Relaxed point defects in Mg5Te4S (I-4)

Each is one defect in a periodic cell, named by the atoms that it adds and removes. Nearby atoms may have rearranged, and its site needn't be the most stable one. Unless it was free, the lattice is the bulk crystal's, which may come from another functional.

One S vacancy (Mg25S4Te20, charge +2), relaxed in r2SCAN+rVV10:
49
Lattice="0 9.9171 0 -9.9171 0 0 -4.9585 4.9585 15.6824" pbc="T T T"
Te -4.032 2.068 0.026
Te -5.885 7.846 0.03
Mg -4.955 9.916 1.57
Mg -3.173 4.05 1.753
Mg -6.741 5.861 1.754
Mg -8.746 2.42 1.914
Mg -1.165 7.495 1.912
Te -1.101 2.953 3.225
S -4.957 4.955 3.163
Te -8.813 6.957 3.225
Te -2.979 8.953 3.228
Te -6.933 10.875 3.228
Mg -5.805 3.129 4.61
Mg -4.11 6.782 4.608
Mg -9.916 4.955 4.842
Mg -8.096 9.019 4.969
Mg -1.818 10.809 4.97
Te -3.934 2.037 6.297
Te -7.85 3.914 6.296
Te -2.063 6 6.293
Te -5.978 7.877 6.296
S -9.915 9.915 6.313
Mg -10.807 8.081 7.697
Mg -9.024 11.75 7.698
Mg -4.958 9.916 7.843
Mg -3.124 4.065 7.983
Mg -6.791 5.852 7.983
S -4.957 4.96 9.367
Te -8.873 7.021 9.387
Te -12.831 8.897 9.384
Te -6.998 10.943 9.385
Te -10.958 12.816 9.385
Mg -4.062 6.78 10.709
Mg -5.852 13.059 10.712
Mg -9.914 4.959 10.844
Mg -8.092 9.07 11.071
Mg -11.741 10.77 11.072
Te -5.917 7.946 12.448
Te -11.919 6.065 12.455
S -9.916 9.92 12.519
Te -3.996 11.897 12.453
Te -7.91 13.776 12.46
Mg -7.372 6.132 13.765
Mg -12.455 13.711 13.768
Mg -10.819 8.136 13.928
Mg -9.014 11.704 13.93
Mg -4.957 9.919 14.112
Te -12.804 8.994 15.652
Te -7.03 10.839 15.652

One Te vacancy (Mg25S5Te19, charge +2), relaxed in r2SCAN+rVV10:
49
Lattice="0 9.9171 0 -9.9171 0 0 -4.9585 4.9585 15.6824" pbc="T T T"
Te -4.018 2.06 0.026
Mg -0.979 8.031 1.379
Mg -4.97 9.86 1.532
Mg -3.158 4.055 1.749
Mg -9.264 1.402 1.761
Mg -6.572 6.34 2.179
Te -6.972 1.023 3.121
Te -2.924 8.916 3.135
Te -1.032 2.968 3.153
S -4.901 4.981 3.214
Te -8.992 7.031 3.153
Mg -5.856 3.149 4.593
Mg -3.949 6.794 4.648
Mg -9.885 4.959 4.787
Mg -8.089 9.04 4.912
Mg -1.848 10.826 4.901
Te -5.967 7.866 6.234
Te -3.949 2.048 6.254
Te -7.851 3.948 6.301
Te -11.908 5.954 6.347
S -9.919 9.937 6.27
Mg -10.798 8.11 7.686
Mg -9.013 11.751 7.68
Mg -4.955 9.915 7.801
Mg -3.144 4.04 8.007
Mg -6.788 5.878 8.002
S -4.956 4.982 9.39
Te -8.923 6.983 9.411
Te -12.839 8.913 9.387
Te -6.954 10.974 9.386
Te -10.928 12.828 9.38
Mg -4.045 6.804 10.746
Mg -5.854 13.101 10.787
Mg -9.942 4.923 10.956
Mg -8.033 9.042 10.992
Mg -11.715 10.794 11.057
Te -5.998 7.798 12.509
S -9.844 9.943 12.455
Te -13.793 12.011 12.491
Te -12.013 5.968 12.576
Te -7.881 13.87 12.562
Mg -10.351 7.869 13.529
Mg -5.387 10.135 13.664
Mg -9.009 11.741 13.924
Mg -6.851 5.851 14.306
Mg -13.073 13.975 14.311
Te -10.961 12.752 15.644
Te -7.02 10.871 15.68
S -5.022 14.823 15.677

One Te vacancy (Mg25S5Te19, charge -2), relaxed in r2SCAN+rVV10:
49
Lattice="0 9.9171 0 -9.9171 0 0 -4.9585 4.9585 15.6824" pbc="T T T"
Mg -9.163 2.195 0.928
Mg -6.605 5.452 1.144
Mg -0.866 8.025 1.371
Mg -4.955 10.001 1.572
Mg -3.156 4.051 1.693
Te -7.136 1.161 2.946
Te -8.747 6.87 2.928
Te -1.024 2.924 3.136
S -4.977 4.945 3.116
Te -2.897 8.899 3.138
Mg -5.904 3.13 4.481
Mg -4.105 6.775 4.488
Mg -9.894 4.993 4.615
Mg -8.097 9.021 4.635
Mg -1.815 10.836 4.837
Te -3.98 2.031 6.244
Te -2.049 5.973 6.237
Te -6.029 7.878 6.226
S -9.875 9.91 6.22
Te -7.885 3.966 6.296
Mg -10.805 8.092 7.64
Mg -9.035 11.758 7.689
Mg -4.991 9.9 7.831
Mg -3.126 4.048 7.986
Mg -6.776 5.851 8.051
Te -8.931 7.002 9.412
Te -12.821 8.918 9.383
Te -7.013 10.941 9.427
S -4.929 4.915 9.458
Te -10.942 12.884 9.468
Mg -4.02 6.782 10.866
Mg -5.789 12.971 10.952
Mg -9.975 5.054 11.137
Mg -8.128 9.03 11.177
Mg -11.788 10.834 11.203
Te -5.973 7.898 12.462
S -9.941 9.943 12.55
Te -7.867 13.866 12.569
Te -11.972 6.175 12.74
Te -13.895 11.747 12.75
Mg -9.037 11.727 14.006
Mg -6.723 5.902 14.264
Mg -13.044 13.964 14.258
Mg -11.016 8.593 14.502
Mg -4.724 9.335 14.662
Te -8.876 6.99 15.633
Te -6.976 10.886 15.662
Te -10.895 12.935 15.68
S -4.966 14.817 15.661

One Mg vacancy (Mg24S5Te20, charge -2), relaxed in r2SCAN+rVV10:
49
Lattice="0 9.9171 0 -9.9171 0 0 -4.9585 4.9585 15.6824" pbc="T T T"
Te -3.941 2.057 0.016
Te -7.861 3.944 0.034
Te -2.054 5.967 0.036
Te -5.973 7.855 0.018
S -9.915 9.913 0.006
Mg -9.094 1.843 1.491
Mg -0.817 8.066 1.492
Mg -4.954 9.913 1.608
Mg -3.054 4.02 1.856
Mg -6.859 5.889 1.856
Te -6.996 1.01 3.153
Te -10.838 3.018 3.205
S -4.956 4.955 3.162
Te -8.99 6.894 3.208
Te -2.915 8.899 3.156
Mg -5.929 3.172 4.624
Mg -3.984 6.738 4.625
Mg -8.134 8.937 4.785
Mg -1.777 10.893 4.784
Te -7.973 4.035 6.202
Te -11.858 5.881 6.204
S -9.913 9.917 6.248
Te -3.941 2.039 6.255
Te -5.97 7.876 6.256
Mg -10.85 8.015 7.554
Mg -8.979 11.819 7.556
Mg -4.955 9.916 7.805
Mg -3.111 4.136 7.922
Mg -6.802 5.78 7.922
S -4.956 4.958 9.407
Te -8.907 7.011 9.377
Te -12.811 8.903 9.397
Te -7.015 10.932 9.398
Te -10.925 12.825 9.377
Mg -4.058 6.793 10.789
Mg -5.854 13.042 10.791
Mg -9.915 4.958 10.928
Mg -8.094 9.007 11.109
Mg -11.734 10.827 11.11
Te -11.956 5.964 12.548
Te -5.965 7.877 12.544
S -9.915 9.915 12.545
Te -13.864 11.954 12.544
Te -7.877 13.866 12.551
Mg -10.822 8.094 13.98
Mg -9.01 11.735 13.982
Mg -4.957 9.915 14.168
Mg -6.789 5.855 14.306
Mg -13.04 13.973 14.305

One Mg vacancy (Mg24S5Te20, charge -1, atomic moments summing to 0.5 μB), relaxed in r2SCAN+rVV10:
49
Lattice="0 9.9171 0 -9.9171 0 0 -4.9585 4.9585 15.6824" pbc="T T T"
Te -3.936 2.047 0.018
Te -7.857 3.939 0.025
Te -2.054 5.975 0.023
Te -5.975 7.868 0.019
S -9.914 9.916 0.038
Mg -9.074 1.865 1.48
Mg -0.834 8.049 1.48
Mg -4.956 9.916 1.606
Mg -3.089 4.043 1.8
Mg -6.824 5.872 1.801
Te -10.869 3.085 3.214
S -4.957 4.957 3.152
Te -8.961 6.829 3.213
Te -2.884 8.938 3.169
Te -7.028 10.89 3.171
Mg -5.963 3.18 4.573
Mg -3.952 6.735 4.573
Mg -8.117 8.898 4.834
Mg -1.796 10.928 4.835
Te -3.993 2.072 6.248
Te -8.007 4.079 6.207
Te -11.824 5.836 6.21
S -9.915 9.916 6.243
Te -5.92 7.843 6.25
Mg -10.806 8.02 7.585
Mg -9.019 11.814 7.582
Mg -4.956 9.917 7.8
Mg -3.126 4.103 7.96
Mg -6.787 5.806 7.956
S -4.957 4.957 9.412
Te -8.893 7.009 9.386
Te -12.816 8.887 9.372
Te -7.016 10.944 9.371
Te -10.935 12.823 9.386
Mg -4.061 6.791 10.802
Mg -5.853 13.038 10.801
Mg -9.915 4.958 10.945
Mg -8.087 9.024 11.114
Mg -11.74 10.807 11.116
Te -5.968 7.877 12.542
S -9.914 9.913 12.544
Te -13.863 11.953 12.543
Te -11.957 5.965 12.55
Te -7.873 13.864 12.551
Mg -10.81 8.086 13.97
Mg -9.02 11.742 13.971
Mg -4.955 9.913 14.152
Mg -6.781 5.848 14.3
Mg -13.048 13.981 14.301

One interstitial Te atom (Mg25S5Te21, charge -2), relaxed in r2SCAN+rVV10:
51
Lattice="0 9.9171 0 -9.9171 0 0 -4.9585 4.9585 15.6824" pbc="T T T"
S -9.877 0.054 0.03
Mg -8.955 1.86 1.443
Mg -0.826 8.094 1.375
Mg -5.005 9.905 1.538
Mg -3.121 4.022 1.624
Mg -6.77 5.867 1.74
Te -1.013 2.993 3.04
S -4.913 4.877 3.03
Te -2.896 8.905 2.961
Te -8.862 7.034 3.141
Te -6.993 10.913 3.185
Mg -3.711 6.611 4.342
Mg -5.914 3.197 4.566
Mg -9.813 4.927 4.704
Mg -2.133 10.954 4.679
Mg -8.092 9.02 5.055
Te -5.563 7.67 5.899
S -10.261 10.12 5.94
Te -4.09 2.093 6.303
Te -11.776 5.951 6.294
Te -7.867 3.965 6.357
Mg -10.67 8.207 7.631
Mg -8.958 11.583 7.652
Mg -5.258 9.911 7.83
Te -7.965 8.948 7.858
Mg -3.154 4.124 7.996
Mg -6.922 6.143 7.987
Te -2.961 8.962 9.269
Te -10.968 12.73 9.346
S -4.947 5.177 9.359
Te -9.171 6.55 9.802
Te -6.807 11.436 9.772
Mg -3.991 6.918 10.761
Mg -8.109 9.039 10.803
Mg -5.698 3.547 11.031
Mg -11.785 10.762 11.062
Mg -10.03 4.55 11.275
Te -5.997 7.924 12.448
S -9.894 9.898 12.436
Te -12.06 5.932 12.617
Te -13.769 12.008 12.601
Te -7.812 13.869 12.824
Mg -10.794 8.082 13.834
Mg -8.946 11.624 13.925
Mg -4.926 9.908 14.033
Mg -6.73 5.983 14.314
Mg -13.019 13.966 14.372
Te -8.951 6.999 15.624
Te -12.79 8.915 15.644
Te -6.927 10.893 15.675
Te -10.867 12.778 15.651

One interstitial Te atom (Mg25S5Te21, charge -1, atomic moments summing to 0.6 μB), relaxed in r2SCAN+rVV10:
51
Lattice="0 9.9171 0 -9.9171 0 0 -4.9585 4.9585 15.6824" pbc="T T T"
S -9.822 0.037 0.028
Te -4.009 2.063 0.027
Te -7.91 3.94 0.017
Mg -0.819 8.072 1.359
Mg -8.914 1.804 1.475
Mg -4.979 9.835 1.501
Mg -3.105 4.078 1.615
Mg -6.786 5.911 1.674
Te -0.973 2.975 3.032
S -4.956 4.881 2.99
Te -2.887 8.877 3.014
Te -8.838 7.082 3.166
Te -6.962 10.816 3.199
Mg -3.815 6.601 4.303
Mg -5.901 3.127 4.461
Mg -9.799 4.948 4.658
Mg -1.885 10.86 4.674
Mg -8.002 9.058 5.185
Te -5.75 7.489 5.969
Te -3.947 2.081 6.113
Te -11.871 5.897 6.215
S -10.151 9.907 6.15
Te -7.875 3.844 6.296
Mg -4.654 9.667 7.385
Mg -10.772 8.033 7.637
Mg -9.172 11.688 7.691
Mg -3.291 4.109 7.902
Mg -6.853 5.862 7.966
Te -7.217 9.776 8.152
Te -12.807 8.868 9.338
Te -11.211 12.809 9.302
S -5.008 5.036 9.399
Te -9.044 6.736 9.441
Te -7.817 11.725 10.524
Mg -4.043 6.822 10.788
Mg -9.893 4.652 11.012
Mg -8.186 8.965 10.975
Mg -11.772 10.768 11.094
Mg -5.792 13.386 11.117
Te -5.973 7.971 12.448
Te -11.972 5.895 12.497
S -10.045 9.759 12.534
Te -13.815 11.979 12.552
Te -7.842 4.305 12.893
Mg -8.884 11.699 13.62
Mg -10.903 7.997 13.957
Mg -4.946 9.941 14.073
Mg -12.984 13.967 14.293
Mg -6.65 6.164 14.463
Te -10.828 12.756 15.542
Te -6.999 10.961 15.594

One interstitial Mg atom (Mg26S5Te20, charge +1, atomic moments summing to 0.3 μB), relaxed in r2SCAN+rVV10:
51
Lattice="0 9.9171 0 -9.9171 0 0 -4.9585 4.9585 15.6824" pbc="T T T"
S -0.023 0.031 0.023
Te -2.083 5.985 0.046
Te -5.919 7.859 0.012
Te -7.841 3.924 0.067
Mg -0.901 8.097 1.43
Mg -9.027 1.828 1.459
Mg -4.937 9.937 1.554
Mg -3.147 4.057 1.765
Mg -6.772 5.871 1.762
Te -6.988 0.998 3.133
Te -1.021 2.916 3.135
Te -8.9 7.011 3.128
Te -2.934 8.89 3.13
S -4.968 4.956 3.16
Mg -5.881 3.123 4.534
Mg -4.071 6.79 4.549
Mg -9.914 4.959 4.686
Mg -1.85 10.788 4.82
Mg -8.062 9.018 4.857
Te -3.939 2.053 6.221
S -9.947 9.878 6.219
Te -7.889 3.93 6.282
Te -2.058 5.934 6.258
Te -5.946 7.913 6.293
Mg -10.706 7.986 7.585
Mg -9.206 11.771 7.579
Mg -4.937 10.005 7.824
Mg -3.164 4.037 7.981
Mg -6.777 5.859 7.957
S -4.981 4.94 9.373
Te -8.889 6.938 9.398
Te -12.735 8.768 9.41
Te -7.226 10.898 9.368
Te -10.974 12.869 9.406
Mg -5.828 13.009 10.718
Mg -3.983 6.63 10.811
Mg -4.916 10.04 10.855
Mg -9.914 4.94 11.005
Mg -8.26 8.971 11.122
Mg -11.692 10.85 11.112
Te -5.935 7.972 12.476
Te -7.797 13.871 12.513
Te -11.953 5.924 12.619
S -9.953 9.933 12.584
Te -13.844 11.97 12.656
Mg -8.992 11.776 13.94
Mg -10.833 8.09 13.976
Mg -6.793 5.838 14.292
Mg -4.945 9.936 14.322
Mg -13.006 14.018 14.441
Te -8.879 7.028 15.646

S in place of one Mg atom (Mg24S6Te20, charge -2), loosely relaxed in r2SCAN+rVV10:
50
Lattice="0 9.9171 0 -9.9171 0 0 -4.9585 4.9585 15.6824" pbc="T T T"
Te -3.926 2.002 0
Te -7.869 3.894 0.049
Te -2.11 5.829 0.035
Te -5.996 7.915 0.036
Mg -6.812 5.807 1.692
Mg -1.046 7.765 1.739
Mg -5.043 9.975 1.654
Mg -3.118 3.94 1.837
Te -7.08 1.13 3.107
Te -10.828 2.93 3.088
S -4.967 4.965 3.167
Te -8.836 6.967 3.279
Te -2.991 8.948 3.27
Mg -5.866 3.083 4.531
Mg -4.102 6.782 4.586
Mg -9.948 4.878 4.737
Mg -8.009 9.155 4.813
Mg -1.762 10.954 4.826
Te -3.91 2.103 6.297
Te -7.827 3.996 6.333
Te -2.043 6.006 6.316
Te -5.963 7.93 6.321
S -9.88 9.978 6.264
Mg -10.793 8.155 7.639
Mg -8.971 11.784 7.675
Mg -4.916 9.978 7.858
Mg -3.122 4.106 8.043
Mg -6.765 5.913 8.042
Te -8.893 7.094 9.39
Te -12.779 8.966 9.42
Te -6.966 10.993 9.436
Te -10.888 12.871 9.392
S -4.936 5.019 9.457
Mg -9.872 5.015 10.949
Mg -4.02 6.859 10.862
Mg -5.83 13.102 10.896
Mg -8.075 9.094 11.164
Mg -11.706 10.874 11.169
Te -11.877 6.035 12.512
Te -5.949 7.987 12.511
Te -13.782 12.036 12.545
Te -7.863 4.068 12.555
S -9.876 10.005 12.581
Mg -10.808 8.173 14.025
Mg -8.99 11.862 14.013
Mg -4.855 9.977 14.183
Mg -6.594 5.976 14.395
Mg -13.069 14.165 14.37
S -5.426 13.935 15.446
S -14.343 5.969 15.631

S in place of one Mg atom (Mg24S6Te20, charge -4), loosely relaxed in r2SCAN+rVV10:
50
Lattice="0 9.9171 0 -9.9171 0 0 -4.9585 4.9585 15.6824" pbc="T T T"
Te -3.931 2.133 0.088
Te -7.929 3.802 0.165
Mg -9.042 1.15 1.645
Mg -5.114 9.977 1.562
Mg -6.757 5.872 1.75
Mg -1.144 7.685 1.681
Mg -2.726 4.231 2.014
Te -8.461 7.811 2.654
S -4.947 4.963 3.122
Te -3.144 9.037 3.141
Te -10.726 2.518 3.165
S -1.419 5.853 3.169
Te -6.824 1.26 3.346
Mg -3.4 6.536 4.302
Mg -5.836 3.383 4.731
Mg -7.947 9.107 4.949
Mg -1.81 10.698 4.869
Te -5.852 7.801 6.238
Te -8 4.113 6.255
Te -3.911 2.041 6.356
S -9.882 9.869 6.371
Te -11.935 5.899 6.647
Mg -8.994 11.857 7.572
Mg -10.815 8.049 7.753
Mg -5.003 9.867 7.788
Mg -6.766 5.835 7.951
Mg -3.156 4.03 8.134
Te -7.042 10.91 9.42
S -5.014 4.916 9.507
Te -8.849 7.034 9.461
Te -12.877 8.929 9.46
Te -10.888 12.778 9.474
Mg -4.035 6.75 10.812
Mg -5.906 13.001 10.849
Mg -9.961 5.004 10.944
Mg -11.764 10.783 11.147
Mg -8.058 9.003 11.202
Te -7.9 4.034 12.491
Te -5.928 7.838 12.542
S -9.975 9.832 12.519
Te -3.961 11.895 12.526
Te -11.971 5.953 12.603
Mg -9.013 11.75 13.745
Mg -10.843 8.093 14.106
Mg -4.878 9.83 14.184
Mg -6.86 5.896 14.345
Mg -13.104 13.882 14.316
Te -7.081 10.847 15.357
Te -10.825 12.811 15.497
S -5.105 14.685 15.54

S in place of one Mg atom (Mg24S6Te20, charge +1, atomic moments summing to 0.6 μB), relaxed in r2SCAN+rVV10:
50
Lattice="0 9.9171 0 -9.9171 0 0 -4.9585 4.9585 15.6824" pbc="T T T"
Te -3.937 2.03 0.001
Te -6.004 7.843 0.014
S -0.01 9.88 0.008
Mg -9.043 1.801 1.402
Mg -0.947 8.062 1.381
Mg -4.947 9.891 1.546
Mg -3.082 4.042 1.712
Mg -6.744 5.741 1.656
S -4.936 4.928 3.099
Te -8.825 6.995 3.146
Te -2.887 8.932 3.143
Te -7.021 10.862 3.117
Te -10.903 2.934 3.158
Mg -5.841 3.076 4.424
Mg -4.058 6.787 4.445
Mg -8.042 9.038 4.942
Mg -1.842 10.854 4.881
S -9.692 5.331 5.011
Te -4.005 2.063 6.249
Te -7.831 3.94 6.268
Te -2.072 6.017 6.295
Te -5.904 7.846 6.256
S -9.93 9.914 6.261
Mg -10.813 8.137 7.72
Mg -9.104 11.732 7.683
Mg -4.964 9.923 7.848
Mg -3.158 4.014 8.02
Mg -6.766 5.915 8.041
S -4.959 4.962 9.407
Te -8.915 7.008 9.393
Te -12.849 8.912 9.423
Te -7.031 10.969 9.364
Te -10.944 12.851 9.405
Mg -4.055 6.781 10.835
Mg -5.877 13.055 10.821
Mg -9.918 4.969 10.993
Mg -8.096 9.043 11.119
Mg -11.749 10.819 11.148
Te -5.994 7.867 12.516
S -9.92 9.915 12.541
Te -3.963 11.957 12.522
Te -11.965 5.955 12.567
Te -7.887 13.857 12.563
Mg -10.8 8.074 13.942
Mg -9.034 11.737 13.957
Mg -4.965 9.904 14.079
Mg -6.785 5.849 14.271
Mg -13.063 13.957 14.269
Te -12.854 8.853 15.656
Te -7.002 10.911 15.673

S in place of one Mg atom (Mg24S6Te20, charge -1, atomic moments summing to 0.6 μB), loosely relaxed in r2SCAN+rVV10:
50
Lattice="0 9.9171 0 -9.9171 0 0 -4.9585 4.9585 15.6824" pbc="T T T"
Te -3.991 2.067 0.037
Te -2.071 5.882 0.024
Te -5.922 7.862 0.045
Te -7.826 3.911 0.093
S -8.834 0.997 0.463
Mg -1.034 7.937 1.553
Mg -5.002 9.948 1.628
Mg -6.776 5.843 1.762
Mg -3.07 3.999 1.855
Te -7.05 1.11 3.097
Te -10.811 2.929 3.084
S -4.937 4.994 3.183
Te -8.904 7.015 3.168
Te -2.953 8.969 3.233
Mg -5.889 3.163 4.539
Mg -4.077 6.826 4.589
Mg -9.983 4.931 4.7
Mg -8.103 9.117 4.804
Mg -1.782 10.972 4.835
Te -3.967 2.081 6.263
Te -7.882 3.999 6.305
Te -2.054 6.016 6.323
Te -6.012 7.928 6.27
S -9.914 9.972 6.275
Mg -10.808 8.149 7.677
Mg -8.984 11.773 7.686
Mg -4.955 9.95 7.836
Mg -3.155 4.083 8.002
Mg -6.779 5.893 8.015
S -4.961 4.981 9.442
Te -8.89 7.056 9.406
Te -12.833 8.946 9.425
Te -10.943 12.836 9.375
Te -6.972 10.965 9.451
Mg -4.044 6.814 10.834
Mg -9.921 4.971 10.919
Mg -5.786 13.05 10.896
Mg -8.049 9.041 11.173
Mg -11.74 10.848 11.167
Te -11.905 6.023 12.514
S -9.891 9.944 12.547
Te -7.912 13.859 12.512
Te -5.927 7.91 12.586
Te -13.773 12.016 12.628
Mg -10.83 8.155 13.99
Mg -9 11.751 13.987
Mg -6.942 5.911 14.227
Mg -4.858 9.938 14.212
Mg -12.933 14.164 14.411
S -5.306 14.407 15.404

S in place of one Mg atom (Mg24S6Te20, charge -3, atomic moments summing to 0.6 μB), relaxed in r2SCAN+rVV10:
50
Lattice="0 9.9171 0 -9.9171 0 0 -4.9585 4.9585 15.6824" pbc="T T T"
Te -3.94 2.07 0.026
Te -7.896 3.908 0.031
S -0.034 9.777 0.074
Mg -9.042 1.7 1.473
Mg -4.945 9.919 1.623
Mg -0.92 7.661 1.66
Mg -3.069 4.223 1.781
Mg -6.771 5.865 1.771
Te -10.887 2.825 3.13
S -5.071 4.853 3.15
S -1.752 5.732 3.091
Te -6.939 1.077 3.193
Te -8.589 7.199 3.151
Te -2.915 8.971 3.201
Mg -3.632 6.473 4.465
Mg -5.963 3.198 4.678
Mg -7.929 9.043 4.945
Mg -1.759 10.84 4.919
Te -8.018 4.056 6.243
Te -5.775 7.813 6.249
Te -3.936 2.05 6.329
S -9.842 9.926 6.343
Te -11.868 5.902 6.614
Mg -8.941 11.844 7.639
Mg -10.793 8.084 7.717
Mg -4.929 9.871 7.828
Mg -6.762 5.812 7.904
Mg -3.136 4.055 8.104
Te -8.819 7.055 9.42
Te -6.978 10.9 9.446
S -5.005 4.929 9.467
Te -12.821 8.93 9.486
Te -10.875 12.795 9.462
Mg -4.036 6.754 10.79
Mg -5.887 13.033 10.842
Mg -9.928 5.027 10.909
Mg -8.04 9.002 11.199
Mg -11.736 10.818 11.154
Te -7.891 4.048 12.507
S -9.942 9.868 12.533
Te -13.837 11.982 12.535
Te -11.965 5.941 12.574
Te -5.928 7.788 12.557
Mg -9.059 11.807 13.789
Mg -10.821 8.066 14.007
Mg -4.904 9.876 14.054
Mg -6.768 5.817 14.398
Mg -13.067 13.947 14.368
Te -7.046 10.916 15.327
Te -10.858 12.827 15.628

Mg in place of one S atom (Mg26S4Te20, charge +2), relaxed in r2SCAN+rVV10:
50
Lattice="0 9.9171 0 -9.9171 0 0 -4.9585 4.9585 15.6824" pbc="T T T"
Te -3.974 2.028 0.032
Te -5.887 7.785 0.024
Mg -8.906 1.795 1.324
Mg -0.828 8.022 1.332
Mg -1.878 0.944 1.497
Mg -5.067 9.851 1.622
Mg -3.133 4.157 1.751
Mg -6.804 5.808 1.754
Te -10.88 2.954 3.142
S -4.969 4.951 3.143
Te -8.889 7.023 3.101
Te -2.886 8.907 3.175
Te -7.039 10.913 3.164
Mg -5.87 3.125 4.549
Mg -4.126 6.719 4.618
Mg -9.866 5.074 4.794
Mg -8.106 9.007 4.899
Mg -1.808 10.858 4.993
Te -3.962 2.058 6.253
Te -7.865 3.944 6.273
Te -2.056 5.991 6.272
Te -5.977 7.894 6.261
S -9.903 9.92 6.299
Mg -10.82 8.102 7.701
Mg -8.999 11.751 7.703
Mg -4.945 9.924 7.845
Mg -3.118 4.055 7.997
Mg -6.777 5.862 7.99
S -4.949 4.959 9.38
Te -8.894 7.004 9.375
Te -12.828 8.914 9.418
Te -6.987 10.923 9.409
Te -10.921 12.843 9.394
Mg -4.064 6.787 10.758
Mg -5.865 13.059 10.755
Mg -9.892 4.972 10.928
Mg -8.075 9.007 11.093
Mg -11.722 10.82 11.1
Te -11.943 6.006 12.518
Te -5.953 7.858 12.514
S -9.888 9.92 12.514
Te -3.987 11.91 12.491
Te -7.869 13.844 12.528
Mg -10.836 8.138 13.866
Mg -8.955 11.713 13.905
Mg -12.669 13.772 13.989
Mg -6.765 5.831 14.145
Mg -4.929 9.864 14.089
Te -12.791 8.887 15.662
Te -6.963 10.902 15.654

Mg in place of one S atom (Mg26S4Te20, charge +4), loosely relaxed in r2SCAN+rVV10:
50
Lattice="0 9.9171 0 -9.9171 0 0 -4.9585 4.9585 15.6824" pbc="T T T"
Te -3.899 2.097 0.027
Te -7.81 4.08 0.085
Te -5.9 7.899 0.124
Mg -4.93 10.01 1.606
Mg -8.78 2.386 1.95
Mg -3.195 3.991 1.89
Mg -6.732 5.904 1.872
Mg -1.168 7.421 2.208
S -4.914 5.022 3.22
Te -6.901 1.031 3.257
Te -1.06 3.067 3.301
Te -8.744 7.018 3.341
Te -2.985 9.014 3.262
Mg -5.807 3.195 4.656
Mg -4.077 6.846 4.681
Mg -9.847 5.025 4.958
Mg -8.039 9.119 5.03
Mg -1.779 10.859 4.985
Te -3.902 2.088 6.286
Te -5.948 7.932 6.343
S -9.89 9.975 6.348
Te -7.804 3.966 6.396
Te -11.925 6.092 6.364
Mg -9.015 11.8 7.713
Mg -10.745 8.163 7.757
Mg -4.887 9.969 7.82
Mg -3.11 4.111 7.936
Mg -6.732 5.925 8.014
S -4.888 5.019 9.38
Te -12.81 8.95 9.439
Te -6.964 10.947 9.36
Te -11.001 12.795 9.42
Te -8.782 7.106 9.481
Mg -5.826 13.077 10.54
Mg -10.096 5.076 10.635
Mg -3.999 6.816 10.717
Mg -7.971 9.167 11.132
Mg -11.578 10.7 11.071
Te -8.009 13.702 12.364
Te -11.834 6.151 12.499
Te -5.87 7.887 12.473
Te -4.005 11.958 12.512
S -9.857 9.882 12.6
Mg -7.848 6.328 13.341
Mg -12.284 13.779 13.763
Mg -9.158 11.677 14.041
Mg -6.054 12.891 14.029
Mg -10.806 8.178 14.095
Mg -4.882 9.748 14.159
Te -6.955 10.914 15.674

Mg in place of one S atom (Mg26S4Te20, charge -2), relaxed in r2SCAN+rVV10:
50
Lattice="0 9.9171 0 -9.9171 0 0 -4.9585 4.9585 15.6824" pbc="T T T"
Te -4.462 2.069 0.022
Te -2.212 5.796 0.002
Te -5.908 7.905 0.065
Mg -7.293 1.477 0.49
Mg -10.107 1.151 0.648
Mg -0.75 8.022 1.018
Mg -3.196 3.894 1.742
Mg -6.732 5.913 1.775
Mg -4.813 9.782 1.767
Te -0.96 2.797 3.029
Te -2.693 8.779 3.148
S -4.937 4.928 3.202
Te -8.91 6.915 3.18
Te -6.86 10.906 3.317
Mg -4.013 6.781 4.544
Mg -5.804 3.127 4.64
Mg -9.904 4.844 4.646
Mg -8.11 8.952 4.846
Mg -1.792 10.805 4.824
Te -3.88 2.011 6.319
Te -7.879 3.927 6.323
Te -2.026 5.902 6.279
Te -5.959 7.841 6.281
S -9.916 9.899 6.295
Mg -10.884 8.08 7.655
Mg -9.057 11.747 7.691
Mg -4.986 9.902 7.852
Mg -3.171 4.072 8.038
Mg -6.839 5.867 8.032
S -5.01 4.966 9.427
Te -8.992 7.006 9.381
Te -12.875 8.89 9.442
Te -7.015 10.984 9.398
Te -10.963 12.871 9.405
Mg -4.142 6.786 10.893
Mg -5.898 13.081 10.902
Mg -10.073 5.034 11.044
Mg -8.173 9.075 11.054
Mg -11.906 10.918 11.135
S -10.005 10.005 12.432
Te -8.003 3.968 12.528
Te -6.155 7.89 12.455
Te -4.006 12.057 12.64
Te -12.119 5.931 12.658
Mg -11.08 8.28 13.784
Mg -9.083 11.741 13.966
Mg -5.117 9.909 14.058
Mg -7.085 5.906 14.395
Mg -13.457 13.932 14.978
Te -12.913 9.16 15.662

Mg in place of one S atom (Mg26S4Te20, charge -4, atomic moments summing to 0.5 μB), loosely relaxed in r2SCAN+rVV10:
50
Lattice="0 9.9171 0 -9.9171 0 0 -4.9585 4.9585 15.6824" pbc="T T T"
Te -7.937 3.851 0.093
Te -1.951 6.053 0.102
Te -4.23 2.229 0.269
Mg -8.723 1.063 0.708
Mg -0.363 8.475 0.786
Mg -1.747 1.089 0.922
Mg -5.149 9.879 1.631
Mg -6.832 5.828 1.715
Mg -3.211 4.269 1.836
Te -8.945 7.036 3.081
Te -2.911 8.94 3.071
Te -7.111 1.083 3.236
Te -1.101 2.987 3.151
S -5.044 5.069 3.289
Mg -5.877 3.135 4.586
Mg -9.945 5.028 4.642
Mg -4.135 6.97 4.571
Mg -8.173 9.026 4.826
Mg -1.88 10.835 4.812
Te -2.084 6.014 6.24
Te -3.982 1.994 6.304
Te -7.935 3.995 6.282
Te -6.039 7.98 6.32
S -9.981 9.929 6.289
Mg -10.912 8.114 7.708
Mg -8.97 11.73 7.683
Mg -3.17 4.077 7.945
Mg -6.743 5.871 7.979
Mg -4.969 9.927 8.02
S -4.953 4.949 9.346
Te -8.873 7.071 9.311
Te -10.981 12.772 9.315
Te -12.923 8.67 9.516
Te -6.956 11.136 9.501
Mg -9.854 4.931 10.803
Mg -8.04 9.112 11.083
Mg -11.719 10.651 11.051
Mg -5.629 13.38 11.279
Mg -4.253 6.326 11.353
Te -11.676 5.964 12.508
S -9.889 9.895 12.514
Te -8.059 13.834 12.541
Te -6.164 7.935 12.62
Te -13.672 11.743 12.554
Mg -5.815 5.274 13.893
Mg -10.882 8.156 13.965
Mg -8.903 11.659 13.973
Mg -4.975 9.853 14.179
Mg -13.045 13.996 14.236
Te -10.813 12.702 15.672
